Relaxed structures from a DFT study of an O vacancy near the interface of SiO2 on the polar faces of 4H-SiC

They can include metastable forms and reference structures, such as a clean host or a free molecule. Learned potentials proposed many of the starting structures, and made any amorphous part.

A periodic cell (C91H8O62Si120, charge -2), relaxed in r2SCAN:
281
Lattice="11.0972 0 0 -0.4268 11.089 0 -0.8096 0.6209 25.9901" pbc="T T T"
C 4.073 4.651 0.528
C 4.943 1.638 0.64
C 1.897 2.395 0.739
C 10.015 3.067 0.748
C 1.057 5.343 0.723
C 9.153 6.055 0.74
C 6.173 6.875 0.702
C 3.185 7.64 0.651
C 8.279 9.04 0.709
C 10.858 0.125 0.763
C 7.965 1.041 0.754
C 7.036 3.895 0.784
C 0.192 8.304 0.77
C 5.31 9.82 0.798
C 2.319 10.575 0.758
Si 3.628 2.916 1.219
Si 0.63 3.687 1.248
Si 2.709 5.852 1.163
Si 6.605 2.184 1.345
Si 5.748 5.14 1.29
Si -0.178 6.522 1.259
Si 7.879 7.314 1.346
Si 4.884 8.085 1.336
Si 1.895 8.822 1.328
Si 7.04 10.332 1.28
Si 1.463 0.688 1.366
Si 8.756 4.332 1.358
Si 9.998 9.503 1.359
Si 4.037 11.05 1.352
Si 9.649 1.397 1.472
C 6.596 2.159 3.241
C 3.626 2.908 3.159
C 0.624 3.619 3.217
C 5.74 5.124 3.203
C 2.788 5.864 3.157
C -0.24 6.586 3.219
C 7.876 7.334 3.24
C 4.889 8.082 3.229
C 1.905 8.815 3.226
C 7.038 10.32 3.203
C 4.037 11.044 3.241
C 1.473 0.681 3.255
C 9.609 1.401 3.321
C 8.741 4.359 3.254
C 10.005 9.532 3.251
Si 3.187 1.192 3.841
Si 5.313 3.4 3.831
Si 2.335 4.146 3.788
Si 10.46 4.861 3.837
Si 7.452 5.601 3.837
Si 4.457 6.351 3.829
Si 1.484 7.066 3.806
Si 6.599 8.579 3.833
Si 6.174 0.438 3.853
Si 0.218 1.927 3.887
Si 8.307 2.645 3.872
Si 9.596 7.802 3.854
Si 3.607 9.31 3.851
Si 0.622 10.036 3.86
Si 8.737 10.764 3.88
C 5.316 3.389 5.746
C 2.346 4.13 5.727
C 7.449 5.602 5.746
C 4.467 6.353 5.745
C 1.49 7.08 5.733
C 6.595 8.574 5.744
C 6.172 0.423 5.756
C 3.188 1.179 5.757
C 0.205 1.906 5.785
C 8.301 2.637 5.768
C 10.449 4.858 5.75
C 9.589 7.815 5.762
C 3.61 9.309 5.76
C 0.625 10.038 5.769
C 8.729 10.763 5.775
Si -0.214 6.583 6.349
Si 7.873 7.334 6.35
Si 1.482 0.677 6.386
Si 9.586 1.403 6.37
Si 6.59 2.146 6.367
Si 3.613 2.902 6.372
Si 0.643 3.638 6.358
Si 8.738 4.368 6.353
Si 5.738 5.119 6.355
Si 2.764 5.851 6.36
Si 4.89 8.074 6.367
Si 1.907 8.8 6.37
Si 10.014 9.536 6.382
Si 7.021 10.285 6.385
Si 4.038 11.031 6.379
C 8.736 4.362 8.248
C -0.211 6.586 8.244
C 7.866 7.337 8.24
C 1.481 0.675 8.291
C 9.581 1.397 8.257
C 6.585 2.132 8.263
C 3.616 2.891 8.286
C 0.646 3.633 8.255
C 5.732 5.115 8.25
C 2.761 5.847 8.278
C 4.889 8.071 8.273
C 1.909 8.801 8.278
C 10.014 9.54 8.281
C 7.018 10.286 8.29
C 4.037 11.026 8.289
Si 10.043 3.112 8.845
Si 6.998 3.863 8.835
Si 9.166 6.117 8.822
Si 7.878 0.923 8.911
Si 4.885 1.657 8.933
Si 1.911 2.406 8.917
Si 4.035 4.614 8.911
Si 1.055 5.351 8.901
Si 6.167 6.836 8.885
Si 3.189 7.57 8.91
Si 0.2 8.304 8.893
Si 8.3 9.05 8.898
Si 5.311 9.79 8.919
Si 2.332 10.527 8.91
Si -0.661 11.27 8.902
C 10.052 3.096 10.716
C 6.987 3.849 10.694
C 9.163 6.12 10.68
C 7.88 0.924 10.832
C 1.908 2.41 10.835
C 4.038 4.61 10.83
C 1.052 5.343 10.823
C 6.167 6.832 10.792
C 3.193 7.569 10.827
C 0.194 8.297 10.795
C 8.296 9.047 10.803
C 5.31 9.787 10.834
C 2.327 10.525 10.809
C -0.666 11.275 10.805
C 4.881 1.652 10.875
Si 8.734 4.355 11.107
Si 1.473 0.676 11.415
Si 5.771 5.093 11.392
Si -0.257 6.562 11.398
Si 7.883 7.3 11.39
Si 1.897 8.8 11.422
Si 10.014 9.544 11.399
Si 7.021 10.281 11.445
Si 9.589 1.426 11.456
Si 6.607 2.164 11.454
Si 3.6 2.901 11.503
Si 0.605 3.622 11.458
Si 2.764 5.844 11.457
Si 4.901 8.061 11.466
Si 4.021 10.999 11.484
C 8.739 4.336 12.835
C 1.476 0.674 13.279
C 5.814 5.077 13.279
C -0.286 6.531 13.306
C 7.9 7.269 13.292
C 1.877 8.794 13.304
C 10.015 9.556 13.275
C 7.02 10.277 13.341
C 9.584 1.449 13.447
C 6.619 2.173 13.394
C 0.564 3.622 13.422
C 2.781 5.856 13.371
C 4.917 8.052 13.418
C 4.016 10.978 13.414
C 3.58 2.916 13.478
Si 7.635 5.436 13.808
Si 8.355 2.877 13.893
Si 10.195 4.791 13.862
Si 4.553 6.295 13.933
Si 1.419 7.07 13.906
Si 9.595 7.812 13.855
Si 0.616 10.041 13.897
Si 8.728 10.772 13.945
Si 6.166 0.425 13.977
Si 3.159 1.141 13.983
Si 0.226 1.869 14.009
Si 5.346 3.409 13.972
Si 6.661 8.523 13.973
Si 3.554 9.212 14.047
Si 2.244 4.192 14.055
C 8.718 4.406 15.162
H 1.256 7.143 15.353
O 9.538 7.938 15.487
O 0.663 10.201 15.547
O 6.049 0.427 15.594
O 2.948 1.01 15.618
O 5.511 3.617 15.605
O 4.789 6.156 15.564
O 6.987 8.553 15.608
O 8.732 10.506 15.579
O 0.431 1.649 15.673
O 1.985 4.474 15.673
O 3.32 8.936 15.668
Si 8.486 8.993 16.148
H 8.696 4.446 16.248
Si 1.522 0.526 16.254
Si 5.183 4.905 16.533
H 10.384 1.747 17.086
Si 2.393 5.119 17.116
O 2.441 6.736 17.102
Si 3.073 8.234 17.13
Si 6.209 0.73 17.162
O 7.427 1.774 17.329
O 3.876 4.553 17.413
O 6.273 5.273 17.658
O 8.758 8.922 17.712
O 4.862 1.418 17.764
O 4.536 8.167 17.799
O 9.994 1.486 17.932
O 6.081 10.381 17.864
O 1.199 11.461 17.857
O 2.08 9.082 18.087
O 1.499 4.571 18.342
Si 8.598 2.118 18.399
O 8.73 3.738 18.533
Si 5.582 9.047 18.649
O 8.952 6.438 18.701
Si 8.393 7.945 18.951
O 6.778 8.033 19.033
Si 1.468 10.289 18.989
Si 4.547 2.193 19.163
O 2.994 2.608 19.301
Si 5.889 5.012 19.259
O 5.501 3.452 19.387
Si 8.712 5.04 19.511
Si 1.872 3.705 19.687
H 4.829 5.897 19.729
O 0.086 9.95 19.738
O 8.158 1.386 19.769
O 4.865 9.543 19.991
O 7.23 5.195 20.132
O 0.521 2.97 20.186
O 2.523 10.648 20.184
O 4.967 1.147 20.31
O 9.046 8.54 20.276
O 9.811 4.825 20.661
Si 4.072 10.745 20.706
O 2.396 4.668 20.901
Si 10.084 9.609 20.897
Si 8.665 1.109 21.283
Si -0.513 3.552 21.32
O 9.237 10.923 21.319
O 9.53 2.411 21.702
O 0.933 6.641 21.826
O 7.336 0.902 22.189
Si 1.598 5.225 22.229
O -0.328 8.923 22.176
O 4.541 10.644 22.247
O 0.426 4.113 22.518
Si 0.1 7.534 22.923
Si 5.617 11.552 23.089
O 2.492 5.497 23.543
O 10.031 6.674 23.563
O 5.182 1.633 23.745
Si 8.401 6.095 23.681
O 8.57 4.375 23.996
O 1.177 7.908 24.075
O 4.09 3.728 24.24
O 6.57 8.409 24.225
O 9.731 2.054 24.318
O 5.047 6.016 24.313
O 3.932 8.203 24.289
O 2.376 10.126 24.342
O 8.693 10.418 24.333
O -0.006 11.276 24.328
O 2.625 1.59 24.36
O 6.163 10.794 24.385
Si 3.659 5.202 24.64
Si 4.072 2.228 24.743
Si 5.331 7.534 24.82
Si 2.444 8.569 24.796
Si 7.293 9.739 24.853
Si 1.493 11.332 24.908
Si 9.624 11.666 24.89
Si 8.731 3.166 25.009
O 8.075 6.649 25.299
O 7.409 2.131 25.351
H 1.035 3.002 25.631
H 6.256 4.51 25.679
H -0.625 8.922 25.662
H 4.469 10.445 25.696

A periodic cell (C91H8O62Si120, charge -1, net moment 1 μB), relaxed in r2SCAN:
281
Lattice="11.0972 0 0 -0.4268 11.089 0 -0.8096 0.6209 25.9901" pbc="T T T"
C 4.066 4.647 0.519
C 4.935 1.636 0.641
C 3.17 7.634 0.645
C 1.888 2.394 0.735
C 10.004 3.066 0.743
C 1.035 5.344 0.716
C 6.158 6.872 0.703
C 8.271 9.035 0.706
C 10.847 0.124 0.757
C 7.952 1.036 0.756
C 7.028 3.894 0.783
C 9.168 6.06 0.79
C 0.181 8.299 0.784
C 5.299 9.818 0.791
C 2.311 10.571 0.751
Si 3.621 2.912 1.222
Si 2.697 5.847 1.165
Si 0.627 3.685 1.259
Si 5.733 5.136 1.298
Si -0.165 6.529 1.327
Si 4.868 8.086 1.34
Si 1.887 8.822 1.335
Si 7.028 10.325 1.283
Si 1.457 0.686 1.366
Si 6.592 2.18 1.353
Si 8.744 4.321 1.374
Si 7.86 7.321 1.354
Si 9.99 9.502 1.366
Si 4.027 11.048 1.355
Si 9.639 1.388 1.48
C 6.591 2.159 3.241
C 3.62 2.906 3.156
C 0.617 3.618 3.215
C 5.734 5.122 3.202
C 2.782 5.862 3.152
C -0.235 6.587 3.246
C 7.874 7.33 3.237
C 4.882 8.081 3.226
C 1.902 8.815 3.228
C 7.033 10.318 3.199
C 4.032 11.043 3.239
C 1.468 0.679 3.251
C 9.603 1.401 3.32
C 8.737 4.362 3.253
C 9.999 9.532 3.252
Si 3.182 1.19 3.844
Si 5.306 3.398 3.836
Si 2.331 4.144 3.794
Si 7.444 5.6 3.845
Si 4.451 6.349 3.833
Si 1.489 7.068 3.824
Si 6.593 8.577 3.837
Si 6.168 0.436 3.857
Si 0.214 1.924 3.892
Si 8.301 2.643 3.879
Si 10.459 4.858 3.853
Si 9.592 7.804 3.866
Si 3.603 9.311 3.857
Si 0.618 10.036 3.866
Si 8.731 10.763 3.886
C 5.312 3.389 5.745
C 2.342 4.13 5.726
C 7.446 5.602 5.745
C 4.463 6.352 5.743
C 1.491 7.08 5.739
C 6.592 8.573 5.741
C 6.169 0.423 5.755
C 3.184 1.179 5.756
C 0.202 1.906 5.783
C 8.298 2.638 5.767
C 10.446 4.857 5.754
C 9.585 7.816 5.764
C 3.607 9.309 5.76
C 0.621 10.038 5.769
C 8.725 10.764 5.774
Si 1.479 0.677 6.391
Si 9.583 1.404 6.375
Si 6.586 2.146 6.371
Si 3.61 2.901 6.376
Si 0.64 3.637 6.365
Si 8.735 4.368 6.361
Si 5.734 5.119 6.359
Si 2.762 5.85 6.368
Si -0.216 6.584 6.356
Si 7.869 7.334 6.356
Si 4.887 8.073 6.371
Si 1.905 8.802 6.378
Si 10.011 9.537 6.388
Si 7.017 10.285 6.389
Si 4.035 11.032 6.383
C 8.734 4.363 8.249
C 5.73 5.116 8.25
C -0.212 6.587 8.245
C 7.864 7.338 8.241
C 1.48 0.676 8.291
C 9.579 1.398 8.257
C 6.583 2.133 8.262
C 3.614 2.892 8.286
C 0.644 3.634 8.256
C 2.76 5.847 8.279
C 4.888 8.072 8.272
C 1.907 8.803 8.279
C 10.012 9.541 8.282
C 7.016 10.286 8.289
C 4.035 11.027 8.289
Si 10.041 3.113 8.848
Si 6.996 3.864 8.838
Si 9.164 6.119 8.826
Si 7.876 0.924 8.913
Si 4.883 1.658 8.936
Si 1.91 2.407 8.92
Si 4.034 4.614 8.915
Si 1.053 5.352 8.905
Si 6.166 6.837 8.889
Si 3.188 7.571 8.914
Si 0.198 8.305 8.897
Si 8.298 9.051 8.902
Si 5.31 9.791 8.922
Si 2.331 10.528 8.913
Si -0.663 11.272 8.905
C 10.052 3.098 10.716
C 6.986 3.851 10.695
C 9.162 6.122 10.681
C 7.879 0.926 10.831
C 1.908 2.412 10.835
C 4.038 4.612 10.83
C 1.052 5.346 10.824
C 6.166 6.833 10.792
C 3.192 7.571 10.827
C 0.193 8.299 10.796
C 8.296 9.049 10.803
C 5.31 9.788 10.833
C 2.327 10.527 10.808
C -0.667 11.277 10.805
C 4.88 1.654 10.873
Si 8.733 4.357 11.11
Si 1.472 0.678 11.416
Si 5.771 5.095 11.395
Si -0.257 6.564 11.401
Si 7.882 7.302 11.393
Si 1.896 8.802 11.423
Si 10.014 9.546 11.401
Si 7.021 10.282 11.446
Si 9.588 1.428 11.457
Si 6.606 2.166 11.455
Si 3.601 2.903 11.504
Si 0.604 3.624 11.46
Si 2.764 5.846 11.459
Si 4.901 8.063 11.468
Si 4.021 11.002 11.483
C 8.739 4.339 12.836
C 1.476 0.677 13.278
C 5.815 5.08 13.281
C -0.285 6.534 13.307
C 7.9 7.272 13.295
C 1.878 8.797 13.303
C 10.015 9.559 13.276
C 7.021 10.28 13.34
C 9.584 1.452 13.445
C 6.619 2.176 13.394
C 0.565 3.625 13.422
C 2.783 5.859 13.372
C 4.918 8.055 13.418
C 4.018 10.981 13.412
C 3.582 2.919 13.475
Si 7.636 5.439 13.81
Si 8.355 2.879 13.894
Si 10.195 4.794 13.863
Si 4.554 6.298 13.934
Si 1.42 7.073 13.906
Si 9.596 7.815 13.857
Si 0.617 10.044 13.896
Si 8.729 10.777 13.944
Si 6.167 0.427 13.973
Si 3.161 1.145 13.979
Si 0.226 1.873 14.007
Si 5.347 3.411 13.972
Si 6.662 8.526 13.975
Si 3.555 9.216 14.043
Si 2.247 4.194 14.053
C 8.719 4.408 15.162
H 1.258 7.147 15.353
O 9.54 7.943 15.491
O 0.667 10.205 15.546
O 6.051 0.427 15.591
O 2.952 1.019 15.614
O 5.512 3.619 15.607
O 4.793 6.16 15.567
O 6.988 8.56 15.611
O 8.734 10.515 15.58
O 0.429 1.654 15.672
O 1.994 4.473 15.674
O 3.325 8.942 15.664
Si 8.488 9.002 16.146
Si 1.526 0.534 16.243
H 8.698 4.449 16.249
Si 5.188 4.909 16.533
H 10.389 1.736 17.09
Si 2.4 5.124 17.11
O 2.443 6.74 17.102
Si 3.077 8.237 17.121
Si 6.215 0.734 17.154
O 7.436 1.776 17.323
O 3.882 4.562 17.422
O 6.278 5.272 17.665
O 8.76 8.936 17.714
O 4.875 1.431 17.759
O 4.54 8.167 17.793
O 1.205 11.476 17.847
O 10.004 1.499 17.946
O 6.084 10.389 17.867
O 2.087 9.088 18.08
O 1.503 4.578 18.339
Si 8.6 2.122 18.394
O 8.723 3.743 18.54
Si 5.58 9.053 18.642
O 8.948 6.448 18.704
Si 8.391 7.957 18.944
O 6.778 8.044 19.044
Si 1.471 10.3 18.965
Si 4.551 2.198 19.157
O 2.991 2.595 19.285
Si 5.882 5.021 19.26
O 5.493 3.464 19.41
Si 8.703 5.048 19.503
Si 1.879 3.697 19.666
H 4.829 5.913 19.734
O 0.075 9.964 19.699
O 8.155 1.398 19.771
O 4.857 9.544 19.985
O 7.225 5.212 20.146
O 0.518 2.982 20.176
O 2.509 10.653 20.178
O 4.964 1.15 20.306
O 9.045 8.541 20.284
O 9.789 4.838 20.673
Si 4.06 10.748 20.689
O 2.423 4.639 20.894
Si 10.087 9.633 20.859
Si 8.664 1.12 21.278
Si -0.514 3.562 21.302
O 9.242 10.935 21.316
O 9.527 2.425 21.705
O 1 6.648 21.788
O -0.288 8.949 22.133
O 7.341 0.902 22.199
Si 1.632 5.211 22.207
O 4.524 10.644 22.235
O 0.42 4.143 22.504
Si 0.155 7.561 22.834
Si 5.612 11.529 23.075
O 9.994 6.675 23.322
O 2.509 5.484 23.533
O 5.201 1.603 23.777
Si 8.613 6.026 23.893
O 8.566 4.376 24.005
O 1.137 7.869 24.078
O 4.118 3.716 24.237
O 9.712 2.05 24.306
O 5.061 6.014 24.308
O 3.911 8.198 24.277
O 6.626 8.309 24.256
O 2.33 10.1 24.32
O 8.689 10.401 24.33
O 6.144 10.705 24.341
O -0.016 11.289 24.319
O 2.634 1.577 24.353
Si 3.669 5.185 24.637
Si 4.078 2.214 24.748
Si 5.296 7.537 24.829
Si 2.414 8.554 24.794
Si 7.297 9.706 24.852
Si 1.484 11.328 24.901
Si 9.615 11.657 24.887
Si 8.722 3.128 25.033
O 7.398 2.119 25.343
O 8.366 6.719 25.332
H 1.029 3.003 25.627
H 6.235 4.495 25.678
H -0.635 8.895 25.678
H 4.456 10.444 25.689

A periodic cell (C91H8O62Si120, charge +2), relaxed in r2SCAN:
281
Lattice="11.0972 0 0 -0.4268 11.089 0 -0.8096 0.6209 25.9901" pbc="T T T"
C 4.085 4.595 0.513
C 6.211 6.864 0.585
C 3.211 7.613 0.602
C 10.899 0.233 0.743
C 7.995 1.092 0.724
C 4.967 1.629 0.67
C 1.928 2.413 0.732
C 8.347 9.092 0.652
C 5.347 9.829 0.74
C 2.352 10.563 0.729
C 10.01 3.17 0.756
C 7.066 3.912 0.778
C 0.227 8.345 0.794
C 9.235 6.133 0.867
C 1.08 5.386 1.006
Si 2.841 5.866 1.196
Si 3.662 2.893 1.261
Si 0.633 3.627 1.31
Si 5.768 5.136 1.27
Si 7.878 7.354 1.298
Si 4.925 8.088 1.267
Si 1.948 8.83 1.337
Si 7.044 10.386 1.274
Si 1.517 0.699 1.374
Si 6.62 2.204 1.366
Si 8.759 4.387 1.415
Si 10.07 9.593 1.354
Si 4.064 11.044 1.361
Si 9.665 1.458 1.473
Si -0.185 6.654 1.465
C 1.51 0.7 3.246
C 6.625 2.184 3.238
C 3.651 2.915 3.169
C 0.65 3.657 3.234
C 5.761 5.146 3.172
C 2.796 5.869 3.164
C 7.9 7.369 3.186
C 4.921 8.093 3.168
C 1.946 8.828 3.22
C 10.035 9.578 3.226
C 7.07 10.347 3.168
C 4.068 11.051 3.232
C 9.63 1.445 3.305
C 8.759 4.404 3.269
C -0.181 6.627 3.322
Si 5.339 3.419 3.845
Si 2.374 4.146 3.827
Si 7.464 5.64 3.846
Si 4.503 6.377 3.825
Si 6.618 8.604 3.819
Si 6.197 0.462 3.86
Si 3.222 1.198 3.864
Si 0.241 1.927 3.902
Si 8.325 2.676 3.896
Si 10.474 4.887 3.892
Si 1.537 7.108 3.872
Si 9.604 7.858 3.873
Si 3.647 9.324 3.856
Si 0.661 10.059 3.873
Si 8.762 10.803 3.881
C 6.196 0.443 5.744
C 5.338 3.41 5.738
C 2.366 4.148 5.732
C 7.465 5.632 5.733
C 4.483 6.372 5.723
C 6.614 8.596 5.716
C 3.637 9.325 5.748
C 3.213 1.194 5.756
C 0.227 1.93 5.777
C 8.32 2.663 5.766
C 10.469 4.879 5.766
C 1.522 7.102 5.755
C 9.604 7.843 5.755
C 0.649 10.056 5.761
C 8.75 10.79 5.758
Si 1.508 0.695 6.401
Si 9.601 1.427 6.383
Si 6.609 2.164 6.38
Si 3.639 2.915 6.391
Si 0.663 3.655 6.386
Si 8.749 4.392 6.372
Si 5.757 5.137 6.364
Si 2.79 5.868 6.387
Si -0.195 6.611 6.372
Si 7.885 7.36 6.362
Si 4.912 8.095 6.374
Si 1.936 8.826 6.394
Si 10.034 9.565 6.395
Si 7.041 10.306 6.391
Si 4.064 11.047 6.392
C 8.746 4.383 8.245
C 5.744 5.135 8.242
C -0.198 6.607 8.244
C 7.879 7.358 8.234
C 1.495 0.694 8.286
C 9.595 1.416 8.253
C 6.598 2.149 8.258
C 3.631 2.908 8.284
C 0.66 3.651 8.259
C 2.778 5.863 8.279
C 4.906 8.086 8.264
C 1.926 8.821 8.277
C 10.028 9.561 8.275
C 7.033 10.303 8.28
C 4.054 11.042 8.284
Si 7.008 3.878 8.844
Si 9.178 6.137 8.832
Si 7.89 0.938 8.921
Si 4.899 1.671 8.946
Si 1.926 2.422 8.931
Si 10.053 3.13 8.856
Si 4.051 4.628 8.926
Si 1.069 5.37 8.916
Si 6.181 6.853 8.896
Si 3.206 7.588 8.923
Si 0.214 8.325 8.905
Si 8.313 9.069 8.909
Si 5.327 9.805 8.929
Si 2.348 10.545 8.92
Si -0.648 11.289 8.913
C 10.056 3.111 10.717
C 6.99 3.864 10.694
C 9.169 6.136 10.68
C 7.885 0.938 10.829
C 1.915 2.426 10.832
C 4.046 4.625 10.83
C 1.059 5.36 10.822
C 6.174 6.846 10.79
C 3.201 7.584 10.825
C 0.2 8.314 10.793
C 8.303 9.062 10.8
C 5.317 9.8 10.831
C 2.333 10.541 10.804
C -0.662 11.292 10.802
C 4.887 1.666 10.871
Si 8.736 4.373 11.116
Si 1.477 0.693 11.421
Si 5.777 5.11 11.407
Si -0.251 6.579 11.409
Si 7.887 7.317 11.402
Si 1.903 8.816 11.429
Si 10.018 9.56 11.41
Si 9.591 1.44 11.469
Si 6.611 2.178 11.466
Si 3.606 2.916 11.515
Si 0.609 3.638 11.467
Si 2.77 5.86 11.469
Si 4.908 8.075 11.479
Si 7.026 10.295 11.457
Si 4.024 11.013 11.491
C 8.741 4.345 12.84
C 1.474 0.687 13.275
C 5.817 5.088 13.287
C -0.284 6.543 13.307
C 7.903 7.279 13.295
C 1.878 8.805 13.3
C 10.014 9.567 13.277
C 7.019 10.287 13.345
C 9.581 1.457 13.445
C 6.619 2.181 13.4
C 0.563 3.633 13.413
C 2.782 5.866 13.373
C 4.919 8.059 13.419
C 4.012 10.986 13.407
C 3.582 2.927 13.475
Si 7.637 5.449 13.82
Si 8.354 2.886 13.903
Si 10.197 4.803 13.869
Si 4.55 6.304 13.948
Si 1.42 7.083 13.912
Si 9.597 7.824 13.866
Si 0.615 10.053 13.895
Si 6.157 0.43 13.98
Si 3.157 1.153 13.984
Si 0.22 1.882 14.008
Si 5.345 3.419 13.983
Si 6.661 8.533 13.983
Si 3.553 9.219 14.05
Si 8.727 10.781 13.96
Si 2.24 4.201 14.057
C 8.72 4.416 15.165
H 1.253 7.161 15.357
O 9.539 7.947 15.496
O 0.659 10.212 15.539
O 5.994 0.412 15.591
O 2.937 1.029 15.615
O 5.5 3.62 15.615
O 4.769 6.153 15.578
O 6.983 8.557 15.614
O 8.728 10.51 15.592
O 0.409 1.664 15.668
O 1.958 4.47 15.669
O 3.319 8.921 15.663
Si 1.506 0.545 16.235
Si 8.48 8.995 16.16
H 8.701 4.458 16.251
Si 5.148 4.898 16.548
H 10.339 1.713 17.119
Si 2.355 5.103 17.118
O 2.407 6.718 17.109
Si 3.044 8.213 17.116
Si 6.148 0.71 17.157
O 7.368 1.754 17.308
O 3.835 4.53 17.42
O 6.218 5.262 17.698
O 8.732 8.898 17.731
O 4.812 1.399 17.785
O 4.493 8.143 17.82
O 1.153 11.48 17.838
O 6.031 10.367 17.865
O 9.934 1.458 17.959
O 2.032 9.074 18.043
O 1.446 4.552 18.343
Si 8.522 2.077 18.386
O 8.629 3.691 18.566
Si 5.541 9.034 18.65
O 8.878 6.386 18.706
Si 8.351 7.905 18.947
Si 1.402 10.275 18.92
O 6.742 8.039 19.075
Si 4.476 2.179 19.171
O 2.913 2.568 19.309
Si 5.797 5.004 19.283
O 5.414 3.444 19.438
Si 8.605 5.001 19.515
Si 1.776 3.649 19.662
O 0.009 9.931 19.66
O 8.058 1.323 19.753
H 4.739 5.893 19.757
O 4.822 9.54 20
O 0.408 2.923 20.16
O 7.138 5.196 20.179
O 2.423 10.618 20.15
O 4.876 1.134 20.339
O 9.043 8.435 20.3
Si 3.959 10.723 20.648
O 9.667 4.754 20.709
Si 10.053 9.575 20.825
O 2.27 4.58 20.933
Si 8.571 1.009 21.239
Si -0.644 3.456 21.285
O 9.157 10.839 21.299
O 9.409 2.311 21.731
O 0.774 6.501 21.91
O -0.275 8.956 22.13
O 7.251 0.744 22.186
Si 1.456 5.069 22.249
O 4.331 10.598 22.235
O 0.259 3.998 22.536
Si -0.035 7.532 22.848
Si 5.557 11.275 23.02
O 9.556 6.909 23.167
O 2.329 5.243 23.617
O 6.904 7.264 24.045
O 6.185 10.052 24.005
O 5.375 1.22 24.098
Si 8.338 6.378 24.098
O 1.002 7.718 24.135
O 4.166 3.529 24.188
O 8.209 4.718 24.154
O 4.909 5.796 24.241
O 3.94 8.076 24.213
O 2.771 1.433 24.324
O 2.204 9.952 24.263
O 8.659 10.911 24.265
O 0.016 11.493 24.3
O 9.804 2.437 24.353
Si 3.576 4.96 24.606
Si 5.324 7.275 24.689
Si 2.39 8.414 24.712
Si 4.18 2.062 24.792
Si 10.146 0.938 24.882
Si 7.485 10.078 24.899
Si 1.512 11.266 24.866
Si 8.652 3.38 25.032
O 7.461 2.198 25.316
O 8.952 6.857 25.514
H 1.081 3.017 25.623
H 4.488 10.463 25.637
H 6.262 4.502 25.675
H -0.589 8.885 25.692
